Relaxed structures: Im-3m Na(100) on Cmcm Hf3AlN(021)

8 cells of Na(100) on 4 of Hf3AlN(021), with [011] along [31-2]; the film is strained by +1.0% and −2.2% in the plane and +1.2% along its normal. The learned potential PET-MAD placed the film on the substrate, for up to three pairs of terminations. DFT then relaxed up to 6 Å on each side of the interface, with the rest of the substrate held and the rest of the film rigid, and the same atoms of each slab alone.

The interface (Al24Hf72N24Na48), relaxed in r2SCAN+rVV10:
168
Lattice="4.9422 10.4932 0 -13.1792 0 0 0 0 38.4" pbc="T T F"
Hf -9.886 2.961 6.606
Hf -6.591 2.961 6.606
Hf -3.297 2.961 6.606
Hf -0.002 2.961 6.606
Al -8.237 8.483 6.773
Al -4.942 8.483 6.773
Al -1.647 8.483 6.773
Al 1.648 8.483 6.773
Hf -11.534 0.334 7.074
Hf -8.239 0.334 7.074
Hf -4.944 0.334 7.074
Hf -1.649 0.334 7.074
Hf -8.237 5.51 7.155
Hf -4.942 5.51 7.155
Hf -1.647 5.51 7.155
Hf 1.647 5.51 7.155
N -9.887 1.378 8.169
N -6.592 1.378 8.169
N -3.297 1.378 8.169
N -0.002 1.378 8.169
Hf -6.589 7.625 9.021
Hf -3.294 7.625 9.021
Hf 0.001 7.625 9.021
Hf 3.296 7.625 9.021
Hf -11.534 2.42 9.209
Hf -8.24 2.42 9.209
Hf -4.945 2.42 9.209
Hf -1.65 2.42 9.209
Al -9.882 4.727 9.303
Al -6.587 4.727 9.303
Al -3.292 4.727 9.303
Al 0.002 4.727 9.303
Hf -8.236 10.222 9.688
Hf -4.941 10.222 9.688
Hf -1.646 10.222 9.688
Hf 1.649 10.222 9.688
N -8.236 8.099 10.469
N -4.941 8.099 10.469
N -1.647 8.099 10.469
N 1.648 8.099 10.469
Hf -8.236 5.971 11.247
Hf -4.941 5.971 11.247
Hf -1.646 5.971 11.247
Hf 1.649 5.971 11.247
Al -11.532 0.975 11.648
Al -8.237 0.975 11.648
Al -4.942 0.975 11.648
Al -1.647 0.975 11.648
Hf -9.884 3.283 11.845
Hf -6.59 3.283 11.845
Hf -3.295 3.283 11.845
Hf 0 3.283 11.845
Hf -6.59 8.572 11.912
Hf -3.295 8.572 11.912
Hf 0 8.572 11.912
Hf 3.295 8.572 11.912
N -8.237 4.381 12.87
N -4.942 4.381 12.87
N -1.647 4.381 12.87
N 1.647 4.381 12.87
Hf -9.884 0.19 13.827
Hf -6.59 0.19 13.827
Hf -3.295 0.19 13.827
Hf 0 0.19 13.827
Hf -9.884 5.48 13.895
Hf -6.59 5.48 13.895
Hf -3.295 5.48 13.895
Hf 0 5.48 13.895
Al -8.237 7.788 14.091
Al -4.942 7.788 14.091
Al -1.647 7.788 14.091
Al 1.647 7.788 14.091
Hf -11.532 2.788 14.476
Hf -8.237 2.788 14.476
Hf -4.942 2.788 14.476
Hf -1.647 2.788 14.476
N -11.531 0.679 15.28
N -8.24 0.681 15.28
N -4.936 0.681 15.279
N -1.65 0.68 15.28
Hf -6.589 9.029 15.966
Hf -3.296 9.033 15.97
Hf 0.001 9.031 15.959
Hf 3.296 9.029 15.957
Al -9.887 3.996 16.46
Al -6.586 4.001 16.46
Al -3.288 3.994 16.471
Al -0.003 3.998 16.467
Hf -8.237 6.313 16.576
Hf -4.939 6.321 16.576
Hf -1.647 6.32 16.571
Hf 1.65 6.318 16.573
Hf -9.888 1.095 16.741
Hf -6.584 1.103 16.718
Hf -3.29 1.093 16.741
Hf 0 1.099 16.718
N -6.587 7.505 17.566
N -3.299 7.505 17.568
N 0.004 7.506 17.554
N 3.294 7.506 17.559
Hf -8.24 8.59 18.516
Hf -4.948 8.605 18.535
Hf -1.644 8.589 18.519
Hf 1.649 8.614 18.507
Hf -11.533 3.273 18.8
Hf -8.238 3.285 18.79
Hf -4.942 3.284 18.802
Hf -1.634 3.286 18.832
Al -8.186 0.404 19.024
Al -11.609 0.412 19.061
Al -4.97 0.414 19.055
Al -1.592 0.43 19.071
Hf -6.584 5.957 19.143
Hf -3.293 5.953 19.147
Hf 0.007 5.965 19.14
Hf -9.892 5.97 19.155
N -9.883 4.03 19.857
N -6.592 4.027 19.874
N -3.295 4.025 19.893
N 0.015 4.043 19.883
Na -3.283 1.751 21.347
Na -9.876 1.421 21.361
Na -6.587 1.655 21.39
Na -0.017 8.456 21.518
Na 3.304 8.747 21.505
Na -0.005 1.57 21.64
Na -3.307 8.425 21.572
Na 1.649 4.529 21.733
Na -8.228 4.7 21.745
Na -6.627 8.348 21.705
Na -4.936 4.708 21.837
Na -1.61 4.812 21.887
Na 2.442 6.776 24.064
Na 0.789 10.481 24.161
Na -9.451 3.022 24.381
Na -2.705 10.37 24.353
Na -6.063 2.879 24.767
Na -6.044 10.418 24.92
Na -7.611 6.141 25.043
Na -4.184 6.78 24.992
Na -0.747 7.43 24.956
Na -2.616 3.107 25.098
Na 0.679 3.949 25.223
Na 3.859 9.769 25.243
Na -3.969 0.342 27.677
Na -0.057 1.653 27.677
Na -9.323 2.965 27.677
Na -5.411 4.277 27.677
Na -1.498 5.588 27.677
Na 2.414 6.9 27.677
Na -6.852 8.211 27.677
Na -2.94 9.523 27.677
Na -10.559 0.342 29.765
Na -6.647 1.654 29.765
Na -2.734 2.966 29.765
Na 1.179 4.277 29.765
Na -8.088 5.589 29.765
Na -4.176 6.9 29.765
Na -0.263 8.212 29.765
Na 3.65 9.524 29.765
Na -3.967 0.341 31.942
Na -0.054 1.653 31.942
Na -9.321 2.965 31.942
Na -5.409 4.276 31.942
Na -1.496 5.588 31.942
Na 2.417 6.899 31.942
Na -6.85 8.211 31.942
Na -2.938 9.523 31.942

The strained slab of Im-3m Na(100) alone (Na48), relaxed in r2SCAN+rVV10:
48
Lattice="4.9422 10.4932 0 -13.1792 0 0 0 0 24" pbc="T T F"
Na -10.528 0.348 6.684
Na -6.61 1.66 6.686
Na -2.692 2.957 6.687
Na 1.224 4.286 6.681
Na -8.055 5.601 6.694
Na -4.141 6.905 6.69
Na -0.227 8.225 6.681
Na 3.679 9.53 6.695
Na -3.934 0.352 8.88
Na -0.018 1.66 8.866
Na -9.29 2.974 8.86
Na -5.378 4.279 8.859
Na -1.456 5.597 8.856
Na 2.448 6.918 8.868
Na -6.816 8.23 8.864
Na -2.902 9.537 8.861
Na -8.052 5.598 10.945
Na -4.145 6.907 10.945
Na -10.518 0.354 10.954
Na -6.619 1.665 10.956
Na -2.695 2.985 10.956
Na 1.221 4.287 10.953
Na -0.238 8.216 10.961
Na 3.69 9.53 10.959
Na -3.933 0.356 13.054
Na -0.021 1.667 13.054
Na -9.287 2.979 13.054
Na -5.375 4.291 13.054
Na -1.462 5.602 13.054
Na 2.45 6.914 13.054
Na -6.816 8.226 13.054
Na -2.904 9.537 13.054
Na -10.523 0.356 15.142
Na -6.611 1.668 15.142
Na -2.698 2.98 15.142
Na 1.214 4.291 15.142
Na -8.052 5.603 15.142
Na -4.14 6.915 15.142
Na -0.227 8.226 15.142
Na 3.686 9.538 15.142
Na -3.931 0.355 17.319
Na -0.019 1.667 17.319
Na -9.285 2.979 17.319
Na -5.373 4.29 17.319
Na -1.46 5.602 17.319
Na 2.453 6.914 17.319
Na -6.814 8.225 17.319
Na -2.902 9.537 17.319

The interface (Al24Hf72N24Na48), relaxed in r2SCAN+rVV10:
168
Lattice="4.9422 10.4932 0 -13.1792 0 0 0 0 40.32" pbc="T T F"
N -8.236 7.806 7.248
N -4.941 7.806 7.248
N -1.646 7.806 7.248
N 1.649 7.806 7.248
Hf -8.237 5.856 7.757
Hf -4.942 5.856 7.757
Hf -1.647 5.856 7.757
Hf 1.648 5.856 7.757
Al -11.529 0.954 8.035
Al -8.234 0.954 8.035
Al -4.94 0.954 8.035
Al -1.645 0.954 8.035
Hf -6.588 8.505 8.206
Hf -3.293 8.505 8.206
Hf 0.001 8.505 8.206
Hf 3.296 8.505 8.206
Hf -9.884 3.26 8.392
Hf -6.589 3.26 8.392
Hf -3.295 3.26 8.392
Hf 0 3.26 8.392
N -8.238 4.33 9.435
N -4.943 4.33 9.435
N -1.649 4.33 9.435
N 1.646 4.33 9.435
Hf -9.885 0.204 10.303
Hf -6.59 0.204 10.303
Hf -3.296 0.204 10.303
Hf -0.001 0.204 10.303
Hf -9.886 5.473 10.396
Hf -6.591 5.473 10.396
Hf -3.296 5.473 10.396
Hf -0.002 5.473 10.396
Al -8.236 7.794 10.559
Al -4.941 7.794 10.559
Al -1.646 7.794 10.559
Al 1.649 7.794 10.559
Hf -11.53 2.769 10.998
Hf -8.235 2.769 10.998
Hf -4.941 2.769 10.998
Hf -1.646 2.769 10.998
N -11.532 0.643 11.735
N -8.237 0.643 11.735
N -4.942 0.643 11.735
N -1.648 0.643 11.735
Hf -6.59 9.031 12.524
Hf -3.295 9.031 12.524
Hf 0 9.031 12.524
Hf 3.295 9.031 12.524
Al -9.884 4.031 12.909
Al -6.59 4.031 12.909
Al -3.295 4.031 12.909
Al 0 4.031 12.909
Hf -8.237 6.339 13.105
Hf -4.942 6.339 13.105
Hf -1.647 6.339 13.105
Hf 1.647 6.339 13.105
Hf -9.884 1.135 13.173
Hf -6.59 1.135 13.173
Hf -3.295 1.135 13.173
Hf 0 1.135 13.173
N -6.59 7.437 14.13
N -3.295 7.437 14.13
N 0 7.437 14.13
N 3.295 7.437 14.13
Hf -11.532 3.246 15.088
Hf -8.237 3.246 15.088
Hf -4.942 3.246 15.088
Hf -1.647 3.246 15.088
Hf -8.237 8.536 15.155
Hf -4.942 8.536 15.155
Hf -1.647 8.536 15.155
Hf 1.647 8.536 15.155
Al -4.942 0.348 15.313
Al -1.645 0.349 15.315
Al -11.531 0.35 15.319
Al -8.241 0.351 15.318
Hf -9.886 5.852 15.761
Hf -6.584 5.856 15.767
Hf -3.3 5.854 15.761
Hf 0.002 5.853 15.762
N -9.889 3.718 16.539
N -6.581 3.717 16.541
N -3.301 3.715 16.54
N 0.004 3.715 16.538
Hf -6.588 1.575 17.249
Hf -3.294 1.573 17.247
Hf -9.887 1.579 17.265
Hf 0.003 1.575 17.257
Al -8.244 7.078 17.745
Al -1.647 7.077 17.741
Al 1.648 7.069 17.747
Al -4.934 7.06 17.773
Hf -6.585 9.381 17.786
Hf -3.297 9.377 17.779
Hf 0.003 9.381 17.775
Hf 3.295 9.377 17.778
Hf -8.229 4.194 17.967
Hf -4.938 4.165 18.016
Hf -1.651 4.191 17.963
Hf 1.642 4.171 18.009
N -8.23 10.469 18.842
N -1.642 10.468 18.83
N 1.645 10.467 18.832
N -4.949 10.468 18.85
Hf -8.233 1.013 19.821
Hf -1.649 1.017 19.815
Hf -11.538 1.052 19.84
Hf -4.942 1.056 19.805
Hf -9.888 6.293 19.908
Hf -6.63 6.281 19.908
Hf -3.237 6.287 19.933
Hf -0.008 6.28 19.89
Al -9.79 3.354 20.194
Al -6.649 3.358 20.238
Al -0.125 3.369 20.232
Al -3.201 3.375 20.252
Hf -8.226 8.819 20.354
Hf -4.943 8.807 20.359
Hf -1.626 8.825 20.352
Hf 1.633 8.843 20.374
Na 1.651 4.12 22.596
Na -4.922 4.718 22.56
Na -8.236 4.478 22.688
Na -6.607 0.769 22.807
Na -3.281 1.187 22.767
Na -9.909 0.71 22.865
Na -0.061 0.608 23.031
Na -1.67 4.403 22.987
Na -0.016 7.32 23.025
Na 3.327 7.657 23.108
Na -6.571 7.675 23.245
Na -3.229 7.892 23.349
Na 0.787 9.644 25.212
Na -5.761 2.89 25.37
Na 2.057 5.79 25.546
Na -9.315 2.675 25.631
Na -7.725 5.692 26.059
Na 0.492 2.779 26.209
Na -4.228 5.972 26.386
Na -5.875 9.653 26.36
Na -2.326 10.404 26.389
Na 3.793 8.861 26.516
Na -2.772 2.054 26.576
Na -0.884 6.914 26.631
Na -0.3 0.574 28.947
Na -9.567 1.885 28.947
Na -5.654 3.197 28.947
Na -1.741 4.509 28.947
Na 2.171 5.821 28.947
Na -7.096 7.132 28.947
Na -3.183 8.444 28.947
Na 0.73 9.755 28.947
Na -6.89 0.574 31.035
Na -2.977 1.886 31.035
Na 0.935 3.198 31.035
Na -8.331 4.509 31.035
Na -4.419 5.821 31.035
Na -0.506 7.133 31.035
Na 3.406 8.444 31.035
Na -5.86 9.756 31.035
Na -0.298 0.574 33.212
Na -9.564 1.885 33.212
Na -5.652 3.197 33.212
Na -1.739 4.508 33.212
Na 2.173 5.82 33.212
Na -7.093 7.132 33.212
Na -3.181 8.443 33.212
Na 0.732 9.755 33.212

The interface (Al24Hf72N24Na48), relaxed in r2SCAN+rVV10:
168
Lattice="4.9422 10.4932 0 -13.1792 0 0 0 0 38.4" pbc="T T F"
Hf -6.593 7.714 6.765
Hf -3.298 7.714 6.765
Hf -0.003 7.714 6.765
Hf 3.291 7.714 6.765
Hf -11.533 2.42 6.867
Hf -8.238 2.42 6.867
Hf -4.944 2.42 6.867
Hf -1.649 2.42 6.867
Al -9.881 4.808 6.877
Al -6.586 4.808 6.877
Al -3.291 4.808 6.877
Al 0.003 4.808 6.877
Hf -8.239 10.24 7.426
Hf -4.944 10.24 7.426
Hf -1.65 10.24 7.426
Hf 1.645 10.24 7.426
N -8.24 8.093 8.184
N -4.945 8.093 8.184
N -1.65 8.093 8.184
N 1.645 8.093 8.184
Hf -8.236 6.003 8.969
Hf -4.941 6.003 8.969
Hf -1.647 6.003 8.969
Hf 1.648 6.003 8.969
Al -11.528 1.015 9.377
Al -8.233 1.015 9.377
Al -4.938 1.015 9.377
Al -1.644 1.015 9.377
Hf -9.884 3.307 9.448
Hf -6.59 3.307 9.448
Hf -3.295 3.307 9.448
Hf 0 3.307 9.448
Hf -6.593 8.596 9.592
Hf -3.298 8.596 9.592
Hf -0.003 8.596 9.592
Hf 3.292 8.596 9.592
N -8.237 4.386 10.543
N -4.942 4.386 10.543
N -1.647 4.386 10.543
N 1.647 4.386 10.543
Hf -9.884 0.178 11.503
Hf -6.59 0.178 11.503
Hf -3.295 0.178 11.503
Hf 0 0.178 11.503
Hf -9.884 5.48 11.56
Hf -6.59 5.48 11.56
Hf -3.295 5.48 11.56
Hf 0 5.48 11.56
Al -8.237 7.788 11.757
Al -4.942 7.788 11.757
Al -1.647 7.788 11.757
Al 1.647 7.788 11.757
Hf -11.532 2.788 12.142
Hf -8.237 2.788 12.142
Hf -4.942 2.788 12.142
Hf -1.647 2.788 12.142
N -11.532 0.663 12.919
N -8.237 0.663 12.919
N -4.942 0.663 12.919
N -1.647 0.663 12.919
Hf -6.59 9.031 13.697
Hf -3.295 9.031 13.697
Hf 0 9.031 13.697
Hf 3.295 9.031 13.697
Al -9.884 4.031 14.082
Al -6.59 4.031 14.082
Al -3.295 4.031 14.082
Al 0 4.031 14.082
Hf -9.884 1.135 14.346
Hf -6.59 1.135 14.346
Hf -3.295 1.135 14.346
Hf 0 1.135 14.346
Hf -8.237 6.339 14.278
Hf -4.942 6.339 14.278
Hf -1.647 6.339 14.278
Hf 1.647 6.339 14.278
N -6.59 7.434 15.303
N -3.294 7.434 15.306
N 0 7.434 15.306
N 3.294 7.438 15.298
Hf -11.538 3.236 16.241
Hf -8.233 3.227 16.23
Hf -4.939 3.235 16.242
Hf -1.646 3.245 16.253
Hf -8.238 8.5 16.338
Hf -4.946 8.497 16.344
Hf -1.646 8.502 16.341
Hf 1.65 8.501 16.342
Al -11.531 0.32 16.502
Al -8.236 0.315 16.512
Al -4.94 0.318 16.519
Al -1.651 0.326 16.505
Hf -9.878 5.817 16.853
Hf -6.593 5.833 16.889
Hf -3.301 5.825 16.88
Hf 0.009 5.843 16.899
N -9.89 3.725 17.666
N -6.586 3.726 17.677
N -3.287 3.732 17.696
N -0.002 3.743 17.698
Hf -9.883 1.569 18.437
Hf -6.593 1.563 18.445
Hf 0 1.575 18.434
Hf -3.292 1.569 18.452
Al -4.949 7.002 18.945
Al -1.683 7.016 18.89
Al 1.766 6.998 18.925
Hf -8.252 4.109 19.021
Al -8.284 6.985 18.955
Hf -4.94 4.103 19.054
Hf -1.645 4.117 19.087
Hf 1.652 4.114 19.057
Hf -6.595 9.45 19.057
Hf 0.012 9.428 19.131
Hf -3.289 9.465 19.121
Hf 3.292 9.464 19.064
N -9.902 0.006 19.84
N -8.239 10.481 19.823
N -6.579 0.003 19.861
N 1.65 10.491 19.863
Na -5.026 1.405 21.226
Na -11.496 1.483 21.234
Na -1.618 1.375 21.259
Na 0.077 6.463 21.334
Na -8.255 1.703 21.402
Na -3.225 6.283 21.426
Na -6.602 5.683 21.522
Na -8.271 8.579 21.748
Na -9.941 5.38 21.946
Na -4.999 9.113 21.877
Na -1.68 9.166 22.203
Na 1.755 9.235 22.228
Na -0.174 3.853 22.828
Na -3.871 3.643 22.95
Na -12.192 0.086 24.298
Na -5.571 7.054 24.337
Na -7.008 3.842 24.801
Na 0.853 6.974 25.002
Na -8.91 7.672 24.983
Na -5.174 0.434 25.069
Na -10.613 3.216 25.07
Na -3.816 10.051 25.088
Na -1.753 1.765 25.233
Na -2.486 5.852 25.164
Na -11.916 0.435 27.535
Na -8.003 1.747 27.535
Na -4.09 3.058 27.535
Na -0.178 4.37 27.535
Na -9.444 5.682 27.535
Na -5.532 6.993 27.535
Na -1.619 8.305 27.535
Na 2.293 9.617 27.535
Na -5.326 0.436 29.623
Na -1.414 1.747 29.623
Na -10.68 3.059 29.623
Na -6.768 4.371 29.623
Na -2.855 5.682 29.623
Na 1.058 6.994 29.623
Na -8.209 8.306 29.623
Na -4.297 9.617 29.623
Na -11.913 0.435 31.8
Na -8.001 1.746 31.8
Na -4.088 3.058 31.8
Na -0.176 4.37 31.8
Na -9.442 5.681 31.8
Na -5.53 6.993 31.8
Na -1.617 8.305 31.8
Na 2.296 9.616 31.8
